Relaxed surfaces of SrH2Te2O8 (P21/c)

Miller indices refer to the conventional cell with roughly a = 5.0 Å, b = 15.0 Å, c = 8.4 Å, beta = 91.5°. A slab's termination, or an adsorbate's site, needn't be the most stable one. Unless it was free, the lattice is the bulk crystal's, which may come from another functional.

A (101) slab (24 H, 96 O, 12 Sr and 24 Te atoms), relaxed in r2SCAN:
156
Lattice="9.9315 0 0 0 14.959 0 0 0 30.3516" pbc="T T F"
O 0.576 14.459 7.644
Te 0.23 1.398 7.965
O 6.016 2.175 8.494
O 8.935 3.125 8.47
H 0.827 14.007 8.483
O 5.687 13.148 8.886
O 8.551 0.725 8.959
O 4.738 5.064 8.987
O 1.45 1.603 9.354
Te 7.543 2.385 9.463
H 6.235 4.444 9.566
H 5.624 10.332 9.739
O 4.68 10.652 9.72
O 4.625 7.737 9.816
Sr 8.026 13.426 9.826
Sr 3.959 2.023 9.993
O 0.694 13.362 10.03
O 7.207 9.868 10.11
O 6.951 4.106 10.166
Te 4.642 12.496 10.216
O 3.536 14.194 10.309
Te 4.114 5.995 10.398
O 9.86 5.404 10.57
H 4.817 8.266 10.633
O 2.859 4.443 10.69
H 1.263 0.901 10.788
O 6.578 1.239 10.845
O 2.896 11.885 10.92
O 2.445 6.843 11.064
O 8.705 2.423 11.175
O 9.732 8.927 11.326
Te 1.96 13.589 11.312
O 8.701 11.631 11.456
Te 1.365 5.238 11.645
O 1.481 0.469 11.686
H 0.125 3.124 11.656
Te 8.035 9.852 11.702
O 5.711 12.69 11.661
Sr 2.27 9.368 11.832
O 5.197 5.794 11.851
H 9.449 11.877 12.055
O 8.29 14.56 12.052
O 0.872 3.459 12.23
Sr 7.746 5.45 12.183
O 4.631 8.983 12.218
Te 7.681 1.392 12.448
O 7.32 8.123 12.437
O 3.855 2.175 12.562
O 0.87 12.616 12.636
O 9.669 9.528 12.783
O 6.666 3.049 12.928
H 8.441 14.1 12.934
O 0.36 6.256 13.016
O 3.047 13.694 13.007
O 6.844 10.487 13.094
H 5.065 6.586 13.21
O 2.556 5.203 13.276
O 6.126 0.657 13.451
Te 5.861 8.83 13.558
O 8.882 1.606 13.825
H 3.9 4.439 13.787
O 2.516 10.91 13.789
Sr 1.514 1.776 13.908
Te 5.137 2.315 13.862
O 5.317 7.062 14.066
O 2.084 7.97 14.122
Sr 5.63 13.146 14.083
Te 1.947 12.691 14.292
O 4.597 4.08 14.396
H 3.239 10.605 14.386
O 8.155 13.468 14.41
Te 1.52 6.181 14.6
O 0.98 14.376 14.731
O 7.658 5.344 14.782
O 4.743 9.858 14.792
H 2.278 8.431 14.99
O 3.954 1.334 15.118
O 0.551 4.493 15.094
O 6.949 8.813 15.233
O 0.42 11.972 15.258
H 8.625 0.951 15.362
O 6.16 2.378 15.559
O 9.923 6.897 15.621
O 3.245 12.824 15.57
Te 9.383 13.66 15.752
O 2.747 5.988 15.942
H 7.664 3.125 15.965
O 6.306 11.559 15.956
Te 8.956 5.212 16.059
O 8.819 0.491 16.23
Sr 5.272 5.667 16.269
O 5.586 14.541 16.286
Sr 9.389 9.256 16.443
O 2.021 9.085 16.527
Te 5.765 9.794 16.49
O 8.386 3.431 16.563
H 7.002 11.919 16.565
Te 5.042 1.351 16.793
O 4.777 8.136 16.9
O 8.347 12.682 17.076
H 5.838 14.065 17.142
O 4.058 3.007 17.257
O 7.856 6.214 17.344
O 0.611 13.736 17.336
H 2.462 6.621 17.418
O 4.237 10.528 17.424
O 1.234 2.049 17.569
O 0.101 5.137 17.716
O 7.048 9.655 17.789
O 3.583 0.643 17.915
Te 3.222 8.871 17.904
O 6.272 1.503 18.134
O 0.1 10.939 18.122
Sr 3.157 12.93 18.169
H 1.454 4.397 18.296
O 2.613 7.08 18.299
Sr 8.633 1.889 18.52
O 5.705 13.273 18.501
Te 2.867 2.373 18.65
O 5.192 5.211 18.691
O 9.422 7.948 18.665
H 0.846 10.603 18.696
Te 9.538 12.717 18.707
O 2.202 4.152 18.896
O 1.171 1.448 19.025
Te 8.943 6.109 19.039
O 2.198 9.902 19.177
O 8.458 14.323 19.288
O 8.007 4.405 19.431
O 4.325 8.719 19.506
H 9.64 8.381 19.564
H 6.086 0.787 19.718
O 8.044 11.923 19.662
O 1.043 12.884 19.781
O 7.366 6.715 20.042
Te 6.789 13.475 19.954
Te 6.26 5.016 20.136
O 3.696 2.389 20.241
O 3.952 11.586 20.186
O 0.278 5.883 20.322
Sr 6.944 9.502 20.359
O 6.278 0.258 20.535
Sr 2.877 5.946 20.526
H 5.279 2.853 20.613
O 6.222 3.173 20.632
H 4.668 11.923 20.786
Te 3.36 9.865 20.888
O 9.453 9.082 20.998
O 2.351 8.205 21.393
O 6.165 12.544 21.365
O 5.215 5.669 21.466
H 0.145 6.528 21.869
O 4.887 9.654 21.857
O 1.968 10.604 21.882
Te 0.741 8.878 22.386
O 0.396 6.979 22.708

A (101) slab (40 H, 160 O, 20 Sr and 40 Te atoms), relaxed in r2SCAN:
260
Lattice="9.9315 0 0 0 14.959 0 0 0 38.8945" pbc="T T F"
O 0.692 14.428 7.673
Te 0.311 1.362 7.976
O 6.068 2.119 8.468
O 8.986 3.085 8.452
H 0.878 13.98 8.53
O 8.615 0.682 8.944
O 5.646 13.142 8.906
O 4.784 5.068 8.973
O 1.502 1.591 9.382
Te 7.595 2.338 9.436
H 6.267 4.394 9.526
O 4.691 7.729 9.816
H 5.598 10.332 9.789
O 4.654 10.647 9.775
Sr 7.994 13.428 9.869
Sr 3.987 1.998 9.968
O 6.984 4.06 10.127
O 0.677 13.378 10.097
O 7.193 9.879 10.184
Te 4.615 12.499 10.25
Te 4.163 5.989 10.393
O 3.525 14.201 10.368
O 9.925 5.357 10.517
H 4.85 8.263 10.634
O 2.919 4.428 10.69
O 6.653 1.185 10.819
H 1.262 0.912 10.931
O 2.486 6.832 11.033
O 2.874 11.892 10.965
O 8.765 2.399 11.164
Te 1.946 13.606 11.377
O 9.706 8.965 11.464
O 8.654 11.656 11.548
Te 1.412 5.215 11.619
H 0.196 3.095 11.673
O 5.712 12.693 11.676
O 1.484 0.471 11.808
Sr 2.267 9.373 11.835
Te 7.99 9.876 11.792
O 5.242 5.79 11.85
Sr 7.787 5.442 12.083
H 9.411 11.897 12.138
O 8.356 14.545 12.067
O 0.923 3.454 12.255
O 4.6 8.958 12.253
Te 7.74 1.377 12.434
O 3.915 2.183 12.483
O 7.29 8.125 12.498
O 0.86 12.624 12.703
O 6.714 3.037 12.874
O 0.388 6.279 12.942
O 9.599 9.569 12.915
H 8.481 14.082 12.949
O 3.06 13.66 13.064
O 6.767 10.482 13.169
O 2.579 5.228 13.271
H 5.071 6.535 13.266
O 6.175 0.646 13.415
Te 5.809 8.792 13.607
Te 5.177 2.308 13.789
H 3.927 4.427 13.751
O 2.496 10.892 13.829
O 8.891 1.592 13.853
O 5.263 7.028 14.124
O 2.072 7.99 14.1
Sr 5.625 13.172 14.086
Sr 1.451 1.9 14.178
Te 1.953 12.675 14.343
O 4.615 4.058 14.363
H 3.221 10.57 14.418
O 8.171 13.414 14.399
O 7.633 5.309 14.608
Te 1.496 6.201 14.557
O 0.987 14.349 14.827
O 4.653 9.776 14.852
O 4.039 1.297 15.034
O 0.517 4.519 15.006
H 2.263 8.439 14.972
O 6.887 8.809 15.286
O 0.419 11.94 15.318
H 8.627 0.906 15.365
O 6.215 2.378 15.503
O 9.856 6.911 15.521
O 3.237 12.8 15.635
Te 9.363 13.621 15.767
H 7.64 3.1 15.909
Te 8.887 5.212 15.916
O 2.67 6.003 15.95
O 6.161 11.553 15.991
O 8.787 0.437 16.24
Sr 5.133 5.578 16.349
Sr 9.357 9.307 16.287
O 5.699 14.553 16.293
O 8.365 3.447 16.487
O 1.956 9.039 16.518
Te 5.682 9.775 16.534
H 6.889 11.908 16.564
Te 5.098 1.368 16.725
O 1.291 2.21 16.743
O 4.716 8.093 16.993
O 8.249 12.633 17.029
O 4.097 3.027 17.141
O 7.728 6.216 17.155
H 5.868 14.098 17.174
H 2.374 6.592 17.504
O 4.13 10.486 17.478
O 0.521 13.646 17.45
O 3.522 0.629 17.631
O 9.916 5.186 17.623
O 6.957 9.663 17.831
Te 3.133 8.818 17.905
O 6.255 1.571 18.135
Te 2.537 2.313 18.058
H 1.324 4.446 18.077
O 9.817 10.902 18.171
Sr 3.113 13.078 18.204
O 2.54 7.051 18.378
O 9.379 7.929 18.434
Sr 8.753 1.902 18.496
O 2.05 4.078 18.645
O 5.592 13.416 18.628
H 0.624 10.56 18.739
Te 9.301 12.676 18.712
O 4.963 5.312 18.87
Te 8.768 6.154 18.856
O 1.994 9.802 19.144
O 8.318 14.362 19.132
O 1.379 1.316 19.297
O 7.767 4.486 19.252
H 9.519 8.391 19.325
H 5.989 0.912 19.57
O 4.198 8.796 19.598
O 7.742 11.966 19.643
O 3.583 2.323 19.75
O 7.191 6.882 19.762
O 0.614 12.792 20.025
Te 6.74 13.634 20.039
H 4.953 3.08 20.156
Te 6.207 5.196 20.183
O 3.527 11.558 20.249
O 9.916 5.936 20.266
Sr 6.755 9.382 20.398
O 6.13 0.45 20.46
O 3.037 14.531 20.517
O 5.691 3.422 20.723
Sr 2.464 5.598 20.69
O 9.254 9.051 20.759
Te 3.04 9.792 20.836
H 4.252 11.926 20.817
Te 2.444 1.339 20.989
O 8.551 2.184 21.064
O 2.055 8.109 21.264
O 5.592 12.665 21.272
O 1.447 3.006 21.417
O 5.055 6.166 21.444
H 3.203 14.071 21.391
H 9.64 6.618 21.72
O 7.781 13.696 21.739
O 1.48 10.506 21.754
O 0.861 0.613 21.902
O 7.259 5.153 21.866
Te 0.479 8.847 22.17
O 4.286 9.689 22.152
H 8.62 4.429 22.331
O 3.621 1.56 22.376
Te 9.826 2.295 22.36
O 7.144 10.926 22.408
Sr 0.444 13.058 22.546
Sr 6.151 1.828 22.608
O 9.81 7.073 22.602
O 6.721 7.916 22.655
O 9.348 4.074 22.903
O 2.907 13.483 22.944
H 7.869 10.58 22.985
Te 6.622 12.691 22.978
Te 6.145 6.142 23.127
O 2.34 5.321 23.26
O 9.293 9.857 23.391
O 5.652 14.39 23.373
H 6.881 8.385 23.529
O 8.621 1.329 23.609
O 5.158 4.46 23.576
H 3.314 0.96 23.923
O 1.538 8.776 23.86
O 5.06 11.998 23.888
O 0.924 2.296 24.043
O 4.59 6.87 24.067
O 7.876 12.788 24.286
Te 4.081 13.681 24.337
H 2.356 3.091 24.476
O 7.338 5.934 24.495
O 0.962 11.538 24.532
Te 3.624 5.196 24.551
Sr 4.126 9.379 24.716
O 3.505 0.511 24.795
Sr 9.884 5.692 24.809
O 0.313 14.507 24.771
O 6.617 9.072 25.041
O 3.08 3.412 25.065
Te 0.4 9.788 25.106
H 1.65 11.906 25.144
Te 9.699 1.312 25.288
O 9.333 8.126 25.48
O 2.998 12.708 25.623
H 0.506 14.014 25.629
O 8.742 3.002 25.726
O 2.517 6.18 25.83
H 7.028 6.602 25.946
O 5.91 2.09 25.98
O 8.794 10.517 26.02
O 5.189 13.758 25.953
O 4.717 5.145 26.192
O 8.218 0.645 26.396
O 1.662 9.662 26.412
Te 7.769 8.857 26.46
O 0.977 1.479 26.642
O 4.654 10.933 26.639
H 6.098 4.417 26.757
O 7.153 7.066 26.828
Sr 7.722 12.921 26.812
O 0.334 13.269 27.044
Sr 3.31 1.894 27.06
Te 7.519 2.396 27.103
O 4.093 7.95 27.087
O 9.796 5.214 27.219
H 5.381 10.575 27.221
O 6.855 4.176 27.347
Te 4.165 12.694 27.276
O 5.802 1.486 27.431
Te 3.631 6.126 27.518
O 6.744 9.879 27.731
O 2.703 4.413 27.93
O 3.091 14.311 27.861
H 4.315 8.391 27.964
O 8.855 8.665 28.076
O 2.657 11.907 28.205
H 0.727 0.783 28.26
O 5.583 12.837 28.378
O 2.052 6.722 28.527
Te 1.414 13.468 28.502
Te 0.961 5.019 28.645
O 8.316 2.4 28.711
O 4.9 5.899 28.798
O 8.525 11.54 28.767
Sr 1.59 9.477 28.926
Sr 7.514 5.949 29.026
O 0.886 0.249 29.078
H 9.91 2.853 29.105
O 0.923 3.168 29.12
H 9.241 11.873 29.369
O 4.075 9.071 29.513
Te 7.914 9.818 29.459
O 0.793 12.548 29.922
O 9.862 5.662 29.989
O 6.893 8.161 29.951
H 4.699 6.5 30.364
O 9.44 9.599 30.427
O 6.522 10.565 30.443
Te 5.266 8.841 30.918
O 4.885 6.949 31.221

A (122) slab (32 H, 128 O, 16 Sr and 32 Te atoms), relaxed in r2SCAN:
208
Lattice="13.2991 0 0 -5.5115 16.2626 0 0 0 28.6137" pbc="T T F"
O 2.091 5.069 7.765
H 5.946 10.407 7.794
O 6.283 12.864 7.773
O 6.529 2.962 7.907
H 6.317 2.083 8.286
O -1.778 12.624 8.393
O 8.893 11.588 8.49
H 4.49 13.828 8.548
Sr 3.19 0.973 8.647
O 6.752 5.656 8.58
O 6.352 10.243 8.658
O 4.032 3.28 8.812
O 3.56 13.991 8.821
Te 5.706 4.253 9.071
Te 7.069 12.02 9.148
O 5.424 0.526 9.312
O 8.485 8.001 9.256
Te 2.624 4.681 9.415
H 8.181 5.536 9.445
Te -3.287 12.918 9.373
O 4.356 5.614 9.549
O 0.316 8.265 9.461
O -2.883 14.867 9.467
O 1.439 3.099 9.701
H 1.244 6.707 9.771
O 8.191 13.59 9.776
O -2.069 6.867 9.908
Sr 0.323 12.176 9.882
O 4.995 16.132 9.852
Sr 6.074 7.946 10.1
O 1.557 14.664 10.146
O 8.809 5.457 10.217
H -2.221 14.905 10.206
Te 3.474 15.234 10.277
O 1.735 6.104 10.382
O 5.647 12.562 10.404
Te 9.453 7.245 10.579
O 7.944 0.657 10.724
O 6.29 3.603 10.667
Te -0.964 8.279 10.738
O 2.477 11.295 10.662
H 1.953 8.872 10.831
O 2.443 1.043 10.902
O 7.562 11.058 10.858
Te 0.607 16.21 10.916
O 11.025 3.676 10.974
O -2.782 12.276 10.973
O -2.786 8.88 11.147
O -0.449 10.097 11.223
H 5.639 2.305 11.335
O 3.027 4.053 11.303
O -0.908 15.016 11.303
Sr 6.94 15.46 11.314
O 4.998 10.006 11.424
H 2.219 0.282 11.552
O -0.096 1.749 11.599
Te 1.662 2.671 11.618
O 2.512 8.744 11.623
Sr 8.557 3.31 11.734
O 8.003 7.85 11.825
O 5.47 1.481 11.884
O 3.873 14.589 11.909
Te 6.076 11.592 12.042
O 4.911 6.818 12.114
Te 3.224 10.496 12.112
O 0.458 4.103 12.218
O -0.394 7.375 12.209
H -0.72 10.216 12.191
O 0.157 12.811 12.22
H 4.346 4.318 12.326
Te 12.036 3.174 12.378
O 9.942 6.457 12.361
O -4.006 15.473 12.377
O 6.795 13.309 12.568
Sr 9.602 10.826 12.711
O 1.053 15.503 12.738
O 10.617 1.824 12.789
O 4.32 12.004 12.775
H 0.645 12.183 12.816
H 10.984 5.315 12.909
O 7.374 5.455 12.96
Sr 1.848 6.572 13.007
O 4.843 4.292 13.178
Te -0.476 14.363 13.166
O 2.309 2.293 13.293
O 1.776 11.119 13.299
O -2.223 13.551 13.343
H 7.265 13.288 13.43
O 11.423 4.641 13.487
Te 8.482 7.003 13.543
O 6.876 10.761 13.466
Te 5.601 6.02 13.593
H -1.193 7.456 13.579
O -1.377 10.169 13.634
O 6.269 15.895 13.736
O 7.476 2.419 13.884
O 3.661 9.62 13.863
O -1.53 15.898 13.859
Te -3.315 15.045 14.021
O 9.184 8.712 14.053
H 1.64 1.133 14.233
O -0.731 2.437 14.155
O 6.71 7.539 14.211
Sr 3.096 14.186 14.212
Sr 4.691 2.076 14.401
O 1.078 8.724 14.402
H 6.148 15.13 14.381
O 8.518 13.826 14.458
Te 11.102 1.218 14.592
O -1.396 7.55 14.56
O 0.312 13.843 14.729
O 9.317 0.365 14.755
O 4.127 6.642 14.75
O 1.519 0.368 14.878
O 9.165 6.094 14.98
H 8.981 8.807 15.035
Te 2.187 10.242 15.021
O 0.911 5.502 15.148
Te -0.695 9.26 15.071
O -3.636 11.622 15.127
H 0.523 2.975 15.183
O 10.01 2.712 15.271
O 6.012 5.144 15.315
O 5.479 13.97 15.321
Te 8.264 1.9 15.448
O 2.944 11.97 15.436
Sr 5.94 9.691 15.606
O 0.413 10.807 15.654
H -3.196 10.948 15.704
H 7.143 4.079 15.797
O 3.468 4.259 15.838
O -2.83 14.438 15.825
O 6.734 0.759 15.876
Sr -1.814 5.437 15.903
O 0.993 2.954 16.046
O 11.794 0.789 16.237
Te -4.248 13.088 16.236
O -2.154 9.806 16.253
H 3.442 11.944 16.287
O 7.63 3.452 16.394
H 8.507 6.047 16.423
O 8.181 8.887 16.405
O 7.33 12.16 16.396
Te 4.564 5.767 16.502
O 2.876 9.444 16.5
Te 1.711 4.67 16.571
O 3.915 1.673 16.705
O 2.317 14.782 16.729
O -0.216 8.413 16.788
Sr -0.77 12.953 16.88
O 5.275 7.518 16.991
Te 6.126 13.591 16.996
O 7.884 14.514 17.015
H 5.569 15.981 17.062
O 2.789 6.257 17.189
Sr 0.848 0.803 17.3
O 8.696 1.246 17.311
O 4.76 12.209 17.311
H 2.149 13.958 17.279
O 8.237 6.165 17.39
O 10.573 7.382 17.466
O 10.569 3.987 17.641
O -3.237 12.587 17.64
Te 7.18 0.053 17.698
O 5.345 15.219 17.711
O 0.226 5.205 17.756
H 5.834 7.39 17.783
Te 8.751 7.984 17.876
O 1.498 12.659 17.947
O -0.156 15.606 17.89
O 5.31 4.967 17.951
Te -1.665 9.018 18.035
O 2.14 3.7 18.209
O 6.052 10.158 18.232
Te 4.314 1.029 18.337
H 10.008 1.358 18.408
O -1.021 10.806 18.397
O 6.231 1.598 18.468
Sr 1.714 8.316 18.513
Sr 7.464 4.086 18.731
O 9.856 9.395 18.705
O 2.792 0.131 18.761
O -0.403 2.673 18.838
H 6.544 9.556 18.842
O 6.349 13.164 18.913
O 10.671 1.395 19.147
O 3.431 10.648 19.065
Te 11.075 3.345 19.241
O 7.471 7.997 19.153
H -0.393 10.726 19.168
Te 5.164 11.582 19.199
O 2.363 15.737 19.302
O -0.697 8.261 19.358
Te 0.719 4.242 19.465
Te 2.082 12.01 19.543
O 4.227 2.271 19.793
O 3.756 12.983 19.802
O 1.436 6.019 19.956
O 1.036 10.607 20.033
Sr 4.597 15.289 19.967
H 3.297 2.434 20.066
O -1.106 4.674 20.123
O 9.565 3.639 20.221
H 1.47 14.18 20.328
O 1.258 13.301 20.706
O 1.505 3.398 20.84
H 1.842 5.856 20.82
O 5.697 11.193 20.849
